Relaxed crystal structures

CoPt3Sb8 (R-3), relaxed in r2SCAN:
{"group": "R-3", "cell": {"a": 9.085, "c": 11.186}, "sites": [["Co", "3a", 0, 0, 0], ["Pt", "9e", 0.5, 0, 0], ["Sb", "6c", 0, 0, 0.3756], ["Sb", "18f", 0, 0.2402, 0.1206]]}

PuCoSb2 (P4/nmm), relaxed in r2SCAN:
{"group": "P4/nmm", "origin": 2, "cell": {"a": 4.366, "c": 9.613}, "sites": [["Pu", "2c", 0.25, 0.25, 0.2621], ["Co", "2b", 0.75, 0.25, 0.5], ["Sb", "2a", 0.75, 0.25, 0], ["Sb", "2c", 0.25, 0.25, 0.6418]]}

NpCoSb2 (P4/nmm), relaxed in r2SCAN:
{"group": "P4/nmm", "origin": 2, "cell": {"a": 4.374, "c": 9.58}, "sites": [["Np", "2c", 0.25, 0.25, 0.2638], ["Co", "2b", 0.75, 0.25, 0.5], ["Sb", "2a", 0.75, 0.25, 0], ["Sb", "2c", 0.25, 0.25, 0.6412]]}

Np2CoSb3 (P4mm), relaxed in r2SCAN:
{"group": "P4mm", "cell": {"a": 4.416, "c": 15.761}, "sites": [["Co", "2c", 0.5, 0, 0], ["Sb", "1a", 0, 0, 0.0884], ["Np", "1b", 0.5, 0.5, 0.1353], ["Sb", "2c", 0.5, 0, 0.2963], ["Np", "1a", 0, 0, 0.4608], ["Sb", "1b", 0.5, 0.5, 0.4928], ["Sb", "1a", 0, 0, 0.6773], ["Np", "1b", 0.5, 0.5, 0.6838], ["Np", "1a", 0, 0, 0.8772], ["Sb", "1b", 0.5, 0.5, 0.9059]]}

U2CoSb4 (P-4m2), relaxed in r2SCAN:
{"group": "P-4m2", "cell": {"a": 4.389, "c": 9.112}, "sites": [["U", "2g", 0, 0.5, 0.2731], ["Co", "1d", 0, 0, 0.5], ["Sb", "1a", 0, 0, 0], ["Sb", "1b", 0.5, 0.5, 0], ["Sb", "2g", 0, 0.5, 0.6398]]}

AcCoSb2 (P4/nmm), relaxed in r2SCAN:
{"group": "P4/nmm", "origin": 2, "cell": {"a": 4.498, "c": 10.493}, "sites": [["Ac", "2c", 0.25, 0.25, 0.2595], ["Co", "2b", 0.75, 0.25, 0.5], ["Sb", "2a", 0.75, 0.25, 0], ["Sb", "2c", 0.25, 0.25, 0.6172]]}
